Relaxed structures from a DFT study of interstitial H in amorphous In-Ga-Zn oxide (In:Ga:Zn = 1:4:1)

They can include metastable forms and reference structures, such as a clean host or a free molecule. Learned potentials proposed many of the starting structures, and made any amorphous part.

A periodic cell (Ga48HIn12O102Zn12, charge +1), relaxed in r2SCAN:
175
Lattice="13.0809 0 0 0 13.0809 0 0 0 13.0809" pbc="T T T"
O 5.487 1.416 0.013
Ga 7.607 8.526 0.044
O 4.417 8.438 0.132
Ga 1.263 10.968 0.23
O 9.159 1.956 0.471
O 2.177 12.567 0.523
O 12.819 1.824 0.701
O 9.324 8.563 0.703
O 1.462 7.145 0.765
O 3.36 3.723 1.036
Ga 4.919 4.702 1.087
O 7.963 12.868 1.222
O 9.307 5.13 1.323
O 4.673 11.329 1.317
O 6.478 3.874 1.431
In 6.804 1.748 1.549
O 12.48 5.768 1.495
O 11.909 8.501 1.478
Zn 6.587 11.484 1.469
Ga 11.381 12.185 1.507
O 0.003 11.601 1.625
O 1.905 9.901 1.683
Ga 4.957 7.936 1.785
O 6.773 8.227 1.85
Ga 9.871 2.028 2.203
Ga 10.941 5.077 2.203
O 4.537 6.176 2.184
Ga 0.365 7.302 2.244
Ga 10.286 9.108 2.2
Ga 1.798 13.025 2.262
O 3.21 1.23 2.382
Ga 12.851 2.336 2.432
Ga 3.465 10.524 2.439
O 10.37 10.901 2.402
O 10.598 0.416 2.531
O 11.209 3.248 2.502
Ga 2.818 2.994 2.62
Zn 7.839 4.524 2.593
Zn 8.958 12.172 2.831
O 8.317 2.532 3
O 1.082 3.456 3.042
Zn 0.316 10.161 2.965
O 0.414 0.738 3.221
O 6.039 0.818 3.244
O 4.285 9.024 3.166
O 7.242 10.788 3.279
Ga 7.432 8.938 3.385
O 2.961 12.002 3.453
O 1.738 6.34 3.552
O 9.225 8.571 3.598
Ga 4.341 0.268 3.709
Ga 3.491 5.758 3.684
O 0.143 8.366 3.747
O 3.719 3.923 3.948
O 10.759 5.751 3.912
O 7.779 5.704 4.057
Zn 9.259 6.881 4.48
Zn 7.392 1.658 4.565
Zn 0.767 4.569 4.579
O 0.022 11.215 4.624
O 8.457 12.739 4.643
Ga 0.02 13.054 4.867
O 6.359 3.293 5.012
O 6.619 8.573 5.015
Ga 7.055 11.525 4.997
O 4.399 6.509 5.095
Ga 1.113 7.517 5.107
O 3.882 1.294 5.189
In 4.487 8.624 5.221
O 5.382 12.184 5.235
O 12.242 3.53 5.264
Ga 10.912 4.738 5.448
O 11.496 0.661 5.5
Ga 4.623 2.949 5.524
Ga 7.429 4.692 5.513
Ga 9.75 0.338 5.796
O 2.487 8.605 5.762
O 0.992 5.871 5.967
O 1.058 0.825 6.144
O 8.683 1.775 6.118
O 9.199 4.399 6.206
Ga 0.144 10.278 6.189
O 8.973 7.423 6.385
O 7.809 10.571 6.457
Ga 4.751 0.235 6.581
Ga 7.638 8.705 6.573
O 3.746 4.087 6.733
Ga 4.605 5.709 6.733
O 0.145 8.489 6.692
O 11.495 5.923 6.753
In 12.566 2.167 6.859
O 6.447 5.447 6.886
O 4.717 9.775 6.981
O 1.449 11.179 7.118
O 5.305 1.86 7.226
O 11.751 10.569 7.293
Ga 9.221 2.954 7.437
Ga 3.217 10.731 7.506
O 9.741 12.586 7.462
Ga 0.142 5.568 7.622
O 3.528 12.513 7.632
Ga 10.185 6.789 7.663
Zn 1.976 8.223 7.667
O 0.583 3.767 7.818
Ga 1.57 13.01 7.775
Ga 8.185 11.697 7.922
O 4.055 6.843 8.03
Ga 11.399 12.082 8.143
O 6.789 12.824 8.101
O 12.606 0.408 8.208
O 10.857 2.579 8.185
O 6.929 8.142 8.192
In 2.561 3.359 8.283
Zn 12.122 8.995 8.367
Ga 6.61 1.534 8.465
O 7.83 2.937 8.6
In 7.399 6.131 8.583
O 1.552 6.591 8.633
O 10.37 8.278 8.749
O 2.116 1.456 8.782
In 4.926 8.653 8.79
O 9.385 5.632 8.885
O 2.87 9.567 8.956
O 12.279 6.137 9.22
O 8.574 10.647 9.366
Ga 3.182 6.28 9.727
In 11.386 1.274 9.82
O 0.339 8.994 9.793
O 1.593 12.177 9.767
O 3.217 4.427 9.923
O 11.109 12.195 9.96
O 6.467 5.265 10.132
Ga 9.394 9.088 10.054
O 6.073 1.883 10.23
Ga 0.483 7.167 10.205
Zn 7.147 3.492 10.409
Ga 1.505 10.398 10.361
Ga 1.724 0.817 10.488
In 10.848 5.433 10.489
O 4.62 7.334 10.495
O 5.54 9.847 10.503
O 0.061 1.63 10.885
H 5.928 9.02 10.852
In 7.351 10.86 11.049
O 9.804 1.355 11.148
O 2.04 6.794 11.184
O 7.975 8.767 11.176
O 10.719 9.594 11.272
Ga 5.97 0.601 11.514
Ga 5.711 6.248 11.476
Ga 11.473 11.271 11.474
O 7.653 12.824 11.53
O 4.721 12.35 11.585
O 2.795 1.677 11.704
O 11.353 3.748 11.723
O 8.477 4.125 11.702
O 9.807 6.588 11.818
O 12.477 6.756 11.766
O 0.132 10.92 11.847
In 3.077 3.717 11.946
O 2.482 10.014 11.959
Ga 9.757 2.902 12.091
Ga 12.944 2.798 12.29
O 1.033 4.227 12.328
O 4.662 5.071 12.38
In 4.532 10.461 12.45
Zn 2.642 8.033 12.573
Ga 9.059 0.208 12.671
O 7.027 6.695 12.744
In 11.069 8.059 12.662
Ga 8.566 5.644 12.778
O 10.605 12.217 12.862
Zn 3.727 0.48 13.029
Ga 0.51 5.854 12.964
O 6.783 10.234 12.996

A periodic cell (Ga48HIn12O102Zn12, charge +1), relaxed in HSE06:
175
Lattice="13.0809 0 0 0 13.0809 0 0 0 13.0809" pbc="T T T"
O 5.495 1.389 0.014
Ga 7.598 8.508 0.029
O 4.383 8.459 0.147
Ga 1.239 11.017 0.244
O 9.195 1.931 0.443
O 2.163 12.607 0.573
O 12.798 1.866 0.666
O 9.307 8.544 0.689
O 1.429 7.149 0.78
O 3.345 3.724 1.047
Ga 4.903 4.7 1.099
O 7.947 12.873 1.204
O 9.308 5.119 1.338
O 4.677 11.329 1.306
Zn 6.593 11.464 1.448
O 6.444 3.855 1.465
O 12.473 5.738 1.51
O 11.86 8.441 1.484
Ga 11.331 12.139 1.48
In 6.783 1.737 1.557
O 12.998 11.505 1.568
O 1.918 9.951 1.691
Ga 4.942 7.938 1.783
O 6.756 8.218 1.843
Ga 9.88 2.005 2.175
Ga 10.936 5.047 2.223
O 4.52 6.18 2.189
Ga 0.322 7.29 2.248
Ga 10.253 9.085 2.19
Ga 1.904 13.07 2.318
Ga 12.865 2.321 2.4
Ga 3.484 10.533 2.441
O 10.308 10.875 2.373
O 10.594 0.39 2.506
O 3.272 1.264 2.451
O 11.215 3.219 2.512
Zn 7.835 4.504 2.597
Ga 2.831 3.015 2.65
Zn 8.937 12.177 2.818
O 8.324 2.513 2.964
Zn 0.325 10.166 2.961
O 1.084 3.421 3.062
O 0.429 0.706 3.18
O 4.29 9.031 3.17
O 6.074 0.819 3.264
O 7.22 10.778 3.278
Ga 7.409 8.932 3.378
O 3.027 12.013 3.474
O 1.734 6.319 3.568
O 9.195 8.55 3.583
Ga 3.492 5.765 3.703
O 0.149 8.361 3.738
Ga 4.396 0.275 3.769
O 10.753 5.729 3.925
O 3.721 3.938 3.979
O 7.783 5.68 4.069
Zn 9.254 6.872 4.476
Zn 7.417 1.679 4.559
Zn 0.757 4.565 4.586
O 0.049 11.223 4.617
O 8.48 12.71 4.641
Ga 0.027 13.061 4.847
O 6.37 3.296 5.045
O 6.606 8.575 5.013
Ga 7.072 11.52 4.994
O 4.4 6.516 5.112
Ga 1.113 7.514 5.101
O 3.916 1.296 5.235
In 4.479 8.625 5.218
O 12.237 3.54 5.295
O 5.418 12.207 5.258
O 11.509 0.652 5.49
Ga 7.432 4.698 5.537
Ga 10.91 4.744 5.476
Ga 4.642 2.949 5.57
O 2.49 8.591 5.749
Ga 9.768 0.32 5.779
O 0.967 5.884 5.974
O 1.056 0.834 6.129
O 8.717 1.766 6.09
O 9.199 4.392 6.226
Ga 0.174 10.294 6.181
O 8.968 7.432 6.383
O 7.808 10.562 6.455
Ga 4.797 0.236 6.623
Ga 7.627 8.701 6.565
Ga 4.61 5.718 6.748
O 0.16 8.511 6.683
O 3.763 4.091 6.768
O 11.482 5.934 6.776
In 12.578 2.168 6.86
O 6.451 5.456 6.905
O 4.707 9.767 6.975
O 1.484 11.201 7.089
O 5.331 1.867 7.256
O 11.79 10.593 7.282
Ga 9.231 2.926 7.425
O 9.747 12.568 7.442
Ga 3.233 10.743 7.523
Ga 0.137 5.582 7.632
O 3.552 12.52 7.647
Ga 10.175 6.817 7.666
Zn 1.985 8.223 7.658
O 0.582 3.781 7.82
Ga 1.597 13.025 7.75
Ga 8.191 11.691 7.913
O 4.048 6.849 8.04
Ga 11.413 12.098 8.124
O 6.798 12.824 8.072
O 12.614 0.421 8.199
O 10.865 2.559 8.172
O 6.913 8.138 8.179
In 2.547 3.393 8.299
Zn 12.142 9.012 8.351
Ga 6.629 1.522 8.486
O 7.865 2.899 8.607
In 7.392 6.149 8.596
O 1.549 6.603 8.642
O 10.382 8.311 8.734
O 2.124 1.48 8.755
In 4.923 8.653 8.778
O 9.375 5.687 8.906
O 2.877 9.57 8.949
O 12.286 6.154 9.235
O 8.557 10.649 9.364
Ga 3.179 6.301 9.741
O 1.611 12.198 9.746
In 11.382 1.271 9.806
O 0.344 9.018 9.795
O 3.196 4.448 9.94
O 11.119 12.199 9.938
Ga 9.419 9.115 10.048
O 6.478 5.246 10.124
O 6.106 1.856 10.246
Ga 0.488 7.194 10.211
Zn 7.167 3.48 10.402
Ga 1.495 10.43 10.371
Ga 1.714 0.841 10.451
In 10.854 5.447 10.479
O 4.659 7.32 10.487
O 5.498 9.835 10.512
O 0.054 1.651 10.854
H 5.763 8.981 10.891
In 7.327 10.804 11.039
O 9.788 1.346 11.112
O 2.048 6.843 11.18
O 8.011 8.763 11.168
O 10.742 9.596 11.274
Ga 5.982 0.574 11.523
Ga 5.719 6.212 11.471
Ga 11.479 11.282 11.457
O 7.641 12.765 11.527
O 4.704 12.351 11.586
O 2.775 1.7 11.68
O 11.341 3.744 11.669
O 8.464 4.103 11.731
O 9.828 6.554 11.839
O 12.482 6.779 11.773
O 0.147 10.988 11.82
In 3.061 3.731 11.956
O 2.463 10.05 11.972
Ga 9.759 2.885 12.064
Ga 12.938 2.821 12.252
O 1.025 4.25 12.319
O 4.661 5.056 12.389
In 4.505 10.473 12.459
Ga 9.045 0.196 12.647
Zn 2.6 8.068 12.605
O 7.039 6.68 12.725
In 11.049 8.055 12.658
Ga 8.576 5.626 12.789
O 10.579 12.203 12.832
Zn 3.709 0.484 12.976
Ga 0.485 5.861 12.978
O 6.761 10.202 12.979

A periodic cell (Ga48HIn12O102Zn12, charge +1), relaxed in r2SCAN:
175
Lattice="13.0809 0 0 0 13.0809 0 0 0 13.0809" pbc="T T T"
O 5.444 1.418 0.04
Zn 2.393 8.407 0.052
O 4.335 8.464 0.133
Ga 1.193 11.114 0.233
O 9.175 1.935 0.437
O 2.095 12.686 0.617
O 12.829 1.934 0.718
O 9.316 8.513 0.662
O 3.296 3.75 0.962
Ga 4.875 4.707 1.048
O 1.394 7.101 0.986
O 4.645 11.328 1.196
O 7.911 12.877 1.184
O 9.285 5.13 1.329
Zn 6.552 11.469 1.383
O 6.399 3.861 1.478
O 12.431 5.692 1.529
O 11.851 8.431 1.525
Ga 11.292 12.135 1.485
In 6.76 1.737 1.558
O 1.916 9.925 1.625
O 12.956 11.471 1.591
Ga 4.977 7.975 1.75
O 6.786 8.227 1.832
O 4.477 6.217 2.089
Ga 9.855 1.993 2.173
Ga 10.889 5.027 2.249
Ga 10.22 9.077 2.181
Ga 1.904 0.031 2.376
Ga 0.186 7.235 2.359
Ga 3.499 10.554 2.379
O 10.246 10.871 2.353
O 10.566 0.38 2.53
O 3.277 1.287 2.522
Ga 12.842 2.347 2.469
Ga 2.788 3.033 2.548
O 11.172 3.208 2.582
Zn 7.81 4.512 2.559
Zn 8.88 12.18 2.8
O 8.299 2.52 2.963
Zn 0.291 10.123 2.953
O 1.09 3.441 3.103
O 4.29 9.056 3.149
O 0.402 0.71 3.212
O 6.068 0.803 3.278
O 7.177 10.807 3.265
Ga 7.402 8.956 3.378
O 3.035 12.001 3.472
Ga 3.471 5.843 3.612
O 1.687 6.286 3.64
O 9.187 8.554 3.594
Ga 4.406 0.256 3.843
O 3.784 3.993 3.793
O 0.12 8.359 3.819
O 10.801 5.758 3.949
O 7.824 5.648 4.052
Zn 7.434 1.63 4.55
Zn 9.261 6.871 4.482
O 0.038 11.195 4.619
O 8.454 12.756 4.634
Zn 0.833 4.575 4.669
Ga 0.016 13.036 4.872
O 4.481 6.572 4.956
O 6.631 8.585 5.025
Ga 7.033 11.557 4.98
O 6.409 3.232 5.114
Ga 1.121 7.518 5.177
In 4.497 8.683 5.229
O 4.011 1.363 5.296
Ga 4.593 3.087 5.272
O 12.319 3.535 5.314
O 5.384 12.251 5.307
O 11.52 0.664 5.51
Ga 7.541 4.625 5.511
Ga 10.994 4.748 5.494
Ga 9.771 0.363 5.768
O 2.513 8.59 5.792
O 1.091 0.773 6.138
O 8.746 1.829 6.083
O 1.079 5.894 6.074
O 9.281 4.416 6.239
Ga 0.161 10.281 6.199
O 9.031 7.467 6.378
O 7.779 10.612 6.439
O 3.821 4.19 6.561
Ga 4.784 5.754 6.554
Ga 7.661 8.735 6.574
Ga 4.843 0.303 6.747
O 0.174 8.498 6.737
O 6.586 5.477 6.83
O 11.587 5.888 6.835
In 12.681 2.176 6.914
O 4.75 9.765 7.019
O 1.487 11.142 7.124
O 11.764 10.578 7.303
O 9.704 12.621 7.441
Ga 9.256 2.953 7.46
Ga 10.237 6.799 7.637
Ga 3.274 10.731 7.557
O 3.54 12.512 7.646
O 4.954 1.95 7.661
Ga 0.288 5.46 7.7
Zn 1.985 8.29 7.716
O 0.867 3.698 7.767
Ga 1.578 12.954 7.782
O 4.32 6.871 7.895
Ga 8.119 11.772 7.878
O 6.734 13.005 7.873
In 2.959 3.077 8.126
Ga 11.359 12.099 8.122
O 12.584 0.404 8.205
O 10.903 2.624 8.205
O 7.009 8.175 8.21
Zn 12.164 9.02 8.401
Ga 6.528 1.651 8.557
O 7.805 3.002 8.57
In 7.472 6.169 8.563
O 2.036 1.413 8.773
O 1.765 6.636 8.765
O 10.45 8.242 8.781
O 9.454 5.646 8.888
In 5.023 8.727 8.915
O 2.872 9.575 8.99
O 12.508 6.041 9.298
Ga 3.459 6.074 9.332
O 8.557 10.68 9.282
In 11.359 1.28 9.82
O 3.336 4.319 9.793
O 0.37 8.983 9.823
O 1.566 12.169 9.759
O 11.05 12.212 9.936
Ga 9.42 9.134 9.996
O 6.438 5.341 10.076
O 6.156 1.923 10.349
Ga 0.624 7.186 10.275
Zn 7.143 3.579 10.43
O 5.406 10.099 10.363
Ga 1.511 10.41 10.375
Ga 1.673 0.813 10.479
In 10.937 5.453 10.466
O 4.432 7.236 10.472
O 0.016 1.61 10.914
In 7.247 10.743 10.931
O 9.715 1.372 11.083
O 8.032 8.736 11.111
H 2.976 7.244 11.209
O 10.738 9.611 11.242
Ga 5.68 6.285 11.459
O 2.051 7.063 11.513
Ga 11.44 11.307 11.453
O 7.595 12.727 11.498
Ga 5.957 0.574 11.561
O 4.603 12.439 11.597
O 2.732 1.698 11.689
O 11.34 3.739 11.687
O 8.451 4.144 11.734
O 9.873 6.558 11.817
O 12.552 6.794 11.803
O 0.1 11.004 11.825
In 3.077 3.72 11.863
O 2.427 10.133 12.015
Ga 9.736 2.904 12.06
O 1.036 4.298 12.248
Ga 12.953 2.843 12.272
O 4.697 5.018 12.321
In 4.544 10.431 12.279
Ga 8.994 0.194 12.605
In 11.08 8.076 12.635
O 7.022 6.712 12.7
Ga 8.588 5.677 12.769
O 10.555 12.238 12.831
O 6.778 10.203 12.947
Zn 3.678 0.467 12.994
Ga 0.517 5.863 13.048
Ga 7.613 8.536 13.047

A periodic cell (Ga48HIn12O102Zn12, charge +1), relaxed in HSE06:
175
Lattice="13.0809 0 0 0 13.0809 0 0 0 13.0809" pbc="T T T"
O 5.455 1.391 0.045
Zn 2.379 8.418 0.064
O 4.316 8.473 0.153
Ga 1.194 11.135 0.234
O 9.21 1.92 0.419
O 2.1 12.698 0.635
O 12.821 1.96 0.693
O 9.304 8.504 0.651
O 3.291 3.743 0.972
O 1.369 7.108 0.992
Ga 4.866 4.699 1.06
O 4.652 11.312 1.183
O 7.908 12.884 1.181
O 9.283 5.129 1.337
Zn 6.56 11.457 1.369
O 6.376 3.844 1.503
O 12.417 5.69 1.536
O 11.818 8.412 1.517
Ga 11.279 12.115 1.472
In 6.742 1.727 1.57
O 1.922 9.949 1.628
O 12.932 11.441 1.566
Ga 4.969 7.972 1.756
O 6.773 8.226 1.829
O 4.473 6.213 2.099
Ga 9.861 1.979 2.157
Ga 10.197 9.07 2.169
Ga 10.883 5.011 2.26
Ga 0.147 7.249 2.343
O 10.227 10.859 2.334
Ga 1.941 0.044 2.392
Ga 12.849 2.341 2.443
Ga 3.513 10.555 2.373
O 10.569 0.367 2.513
O 3.289 1.305 2.563
Ga 2.788 3.042 2.565
O 11.176 3.193 2.574
Zn 7.808 4.498 2.562
Zn 8.878 12.18 2.795
O 8.302 2.502 2.937
Zn 0.309 10.137 2.957
O 1.085 3.428 3.104
O 0.413 0.704 3.192
O 4.291 9.058 3.155
O 6.073 0.807 3.288
O 7.172 10.803 3.267
Ga 7.388 8.955 3.374
O 3.068 12.005 3.466
Ga 3.478 5.843 3.63
O 9.168 8.542 3.577
O 1.698 6.273 3.66
O 3.781 3.995 3.813
O 0.127 8.355 3.805
Ga 4.422 0.26 3.869
O 10.789 5.738 3.96
O 7.826 5.628 4.064
Zn 7.445 1.64 4.545
Zn 9.253 6.868 4.48
O 0.056 11.208 4.616
O 8.465 12.741 4.633
Zn 0.819 4.579 4.668
Ga 0.015 13.049 4.859
O 4.487 6.569 4.974
O 6.62 8.594 5.022
Ga 7.041 11.556 4.979
O 6.412 3.235 5.13
Ga 1.123 7.513 5.166
In 4.491 8.676 5.226
O 4.029 1.365 5.316
Ga 4.599 3.088 5.285
O 12.311 3.546 5.343
O 5.406 12.267 5.321
O 11.523 0.658 5.502
Ga 7.539 4.627 5.53
Ga 10.984 4.752 5.518
Ga 9.779 0.348 5.759
O 2.516 8.572 5.784
O 1.081 0.779 6.133
O 8.759 1.814 6.071
O 1.045 5.905 6.081
Ga 0.177 10.296 6.192
O 9.275 4.401 6.252
O 9.019 7.479 6.378
O 7.771 10.609 6.443
O 3.835 4.184 6.581
Ga 4.785 5.753 6.572
Ga 7.643 8.736 6.572
O 0.183 8.517 6.725
Ga 4.859 0.307 6.765
O 6.586 5.477 6.848
In 12.687 2.179 6.919
O 11.563 5.896 6.855
O 4.737 9.746 7.017
O 1.511 11.154 7.101
O 11.792 10.601 7.296
O 9.709 12.604 7.427
Ga 9.256 2.927 7.453
Ga 10.221 6.827 7.641
Ga 3.282 10.733 7.561
O 3.553 12.509 7.644
O 4.962 1.945 7.682
Ga 0.272 5.465 7.707
Zn 1.984 8.287 7.708
O 0.863 3.707 7.774
Ga 1.6 12.96 7.763
O 4.309 6.86 7.911
Ga 8.123 11.77 7.876
O 6.743 13.003 7.882
In 2.953 3.095 8.138
Ga 11.368 12.113 8.111
O 12.584 0.419 8.2
O 10.901 2.607 8.198
O 6.983 8.168 8.2
Zn 12.175 9.034 8.384
Ga 6.531 1.641 8.572
O 7.819 2.975 8.572
In 7.459 6.181 8.574
O 2.047 1.421 8.751
O 1.754 6.643 8.777
O 10.45 8.279 8.764
O 9.439 5.695 8.904
In 5.006 8.72 8.917
O 2.872 9.578 8.983
Ga 3.44 6.078 9.345
O 12.503 6.052 9.309
O 8.547 10.69 9.289
O 1.576 12.182 9.744
In 11.362 1.278 9.812
O 3.318 4.324 9.806
O 0.372 9.001 9.822
O 11.068 12.214 9.925
Ga 9.438 9.163 9.997
O 6.448 5.332 10.079
Ga 0.617 7.208 10.28
O 6.182 1.905 10.362
Zn 7.162 3.571 10.424
O 5.407 10.065 10.376
Ga 1.507 10.43 10.379
Ga 1.666 0.828 10.452
In 10.932 5.462 10.457
O 4.432 7.218 10.479
O 0.017 1.632 10.889
In 7.237 10.73 10.929
O 9.726 1.367 11.07
O 8.057 8.748 11.108
H 2.965 7.26 11.212
O 10.756 9.615 11.249
Ga 11.452 11.314 11.445
Ga 5.676 6.258 11.458
O 2.043 7.091 11.515
O 7.602 12.703 11.507
Ga 5.975 0.558 11.569
O 4.624 12.422 11.591
O 2.729 1.706 11.665
O 11.336 3.743 11.653
O 8.453 4.13 11.751
O 9.886 6.536 11.83
O 12.551 6.812 11.81
O 0.116 11.044 11.812
In 3.066 3.721 11.875
Ga 9.745 2.895 12.044
O 2.424 10.15 12.016
Ga 12.948 2.86 12.247
O 1.036 4.311 12.256
O 4.694 5 12.331
In 4.539 10.421 12.278
Ga 9 0.19 12.601
In 11.062 8.073 12.63
O 7.029 6.706 12.68
Ga 8.592 5.666 12.773
O 10.553 12.229 12.819
O 6.772 10.187 12.935
Zn 3.674 0.458 12.953
Ga 7.609 8.527 13.034
Ga 0.5 5.871 13.052

A periodic cell (Ga48HIn12O102Zn12, charge +1), relaxed in r2SCAN:
175
Lattice="13.0809 0 0 0 13.0809 0 0 0 13.0809" pbc="T T T"
O 5.515 1.466 0.015
Ga 1.274 10.967 0.246
O 9.132 1.898 0.446
O 4.003 8.548 0.537
O 2.167 12.574 0.576
O 12.795 1.781 0.692
O 1.429 7.202 0.666
O 9.293 8.577 0.679
H 3.187 8.912 1.013
O 3.351 3.744 1.072
Ga 4.932 4.684 1.118
O 4.692 11.331 1.25
O 7.959 12.809 1.194
O 9.308 5.12 1.331
Zn 6.606 11.411 1.391
In 6.843 1.74 1.538
O 6.5 3.88 1.451
O 12.504 5.74 1.482
O 11.871 8.438 1.456
Ga 11.371 12.14 1.479
O 13.042 11.463 1.586
O 2.028 9.909 1.696
O 6.772 8.228 1.856
Ga 4.999 7.897 1.982
Ga 9.895 2.003 2.158
Ga 10.955 5.064 2.19
Ga 0.374 7.291 2.193
Ga 10.274 9.088 2.18
O 4.579 6.141 2.268
Ga 1.892 13.058 2.313
O 3.283 1.256 2.403
Ga 12.858 2.3 2.414
O 10.35 10.878 2.391
O 10.623 0.393 2.505
O 11.224 3.231 2.48
Ga 3.569 10.596 2.487
Zn 7.864 4.512 2.621
Ga 2.837 3.008 2.659
Zn 8.956 12.165 2.81
O 8.356 2.524 2.983
Zn 0.341 10.141 2.97
O 1.084 3.415 3.055
O 0.439 0.695 3.201
O 6.099 0.843 3.263
O 4.343 9.087 3.27
O 7.237 10.783 3.263
Ga 7.444 8.94 3.401
O 1.781 6.354 3.522
O 3.038 12.04 3.498
O 9.229 8.552 3.589
O 0.169 8.352 3.702
Ga 4.421 0.299 3.768
Ga 3.506 5.745 3.769
O 10.76 5.735 3.899
O 3.717 3.915 4.011
O 7.782 5.71 4.07
Zn 9.273 6.877 4.493
Zn 7.434 1.685 4.564
Zn 0.759 4.535 4.572
O 0.096 11.209 4.62
O 8.493 12.731 4.629
Ga 0.056 13.044 4.87
O 6.635 8.569 5.038
Ga 7.085 11.532 4.98
O 6.383 3.299 5.055
Ga 1.135 7.509 5.074
O 3.933 1.298 5.241
O 4.404 6.529 5.173
O 5.417 12.194 5.248
O 12.238 3.506 5.265
In 4.51 8.652 5.325
Ga 10.918 4.725 5.435
O 11.528 0.642 5.492
Ga 7.442 4.712 5.537
Ga 4.654 2.956 5.596
Ga 9.777 0.337 5.782
O 2.491 8.594 5.767
O 0.994 5.858 5.919
O 1.087 0.817 6.15
O 8.724 1.786 6.103
O 9.214 4.409 6.213
Ga 0.209 10.284 6.191
O 8.981 7.42 6.401
O 7.828 10.573 6.44
Ga 4.83 0.224 6.643
Ga 7.646 8.71 6.602
O 11.514 5.92 6.726
O 0.151 8.489 6.666
O 3.775 4.127 6.776
Ga 4.647 5.74 6.815
In 12.582 2.153 6.866
O 6.485 5.469 6.919
O 4.728 9.738 7.102
O 1.506 11.175 7.137
O 5.273 1.898 7.292
O 11.79 10.587 7.262
Ga 9.234 2.961 7.439
O 9.754 12.598 7.456
Ga 0.165 5.542 7.579
Ga 3.271 10.742 7.626
Ga 10.209 6.768 7.659
Zn 1.972 8.264 7.667
O 3.571 12.526 7.677
O 0.632 3.75 7.778
Ga 1.601 13.006 7.785
Ga 8.189 11.712 7.894
O 6.791 12.87 7.973
Ga 11.415 12.085 8.127
O 12.614 0.414 8.207
O 10.867 2.58 8.191
O 4.188 6.843 8.185
O 6.957 8.171 8.236
In 2.599 3.327 8.29
Zn 12.131 9.004 8.324
Ga 6.626 1.557 8.474
O 7.839 2.961 8.6
In 7.434 6.176 8.608
O 1.568 6.593 8.573
O 10.41 8.255 8.745
O 2.12 1.445 8.809
O 9.402 5.619 8.89
In 4.986 8.703 9.017
O 2.809 9.546 9.006
O 12.285 6.047 9.189
O 8.596 10.654 9.322
Ga 3.159 6.245 9.705
In 11.356 1.257 9.818
O 0.303 8.963 9.796
O 1.597 12.172 9.77
O 3.239 4.403 9.934
O 11.127 12.175 9.946
Ga 9.432 9.114 10.019
O 6.41 5.31 10.11
Ga 0.422 7.128 10.14
O 6.103 1.869 10.238
Ga 1.485 10.385 10.347
Zn 7.092 3.525 10.398
O 5.344 10.184 10.374
Ga 1.713 0.806 10.511
In 10.846 5.404 10.499
O 4.439 7.389 10.736
O 0.028 1.595 10.884
In 7.226 10.72 10.917
O 9.715 1.302 11.098
O 1.926 6.622 11.135
O 8.017 8.721 11.116
O 10.746 9.583 11.257
Ga 5.95 0.589 11.527
Ga 5.674 6.248 11.48
Ga 11.495 11.259 11.464
O 7.566 12.689 11.535
O 4.536 12.527 11.624
O 11.3 3.677 11.691
O 8.407 4.094 11.723
O 12.415 6.722 11.72
O 2.697 1.724 11.764
O 9.773 6.536 11.831
O 0.164 10.93 11.834
O 2.48 9.961 11.943
In 3.036 3.749 11.973
Ga 9.687 2.848 12.051
Ga 12.916 2.764 12.286
O 0.987 4.204 12.345
Zn 2.647 7.95 12.276
In 4.507 10.566 12.298
O 4.647 5.072 12.418
Ga 9.008 0.129 12.618
In 11.028 8.033 12.64
O 6.992 6.692 12.747
Ga 8.53 5.609 12.798
O 10.6 12.198 12.834
Ga 0.489 5.863 12.917
O 6.667 10.128 12.926
Ga 7.609 8.508 13.04
Zn 3.696 0.578 13.076
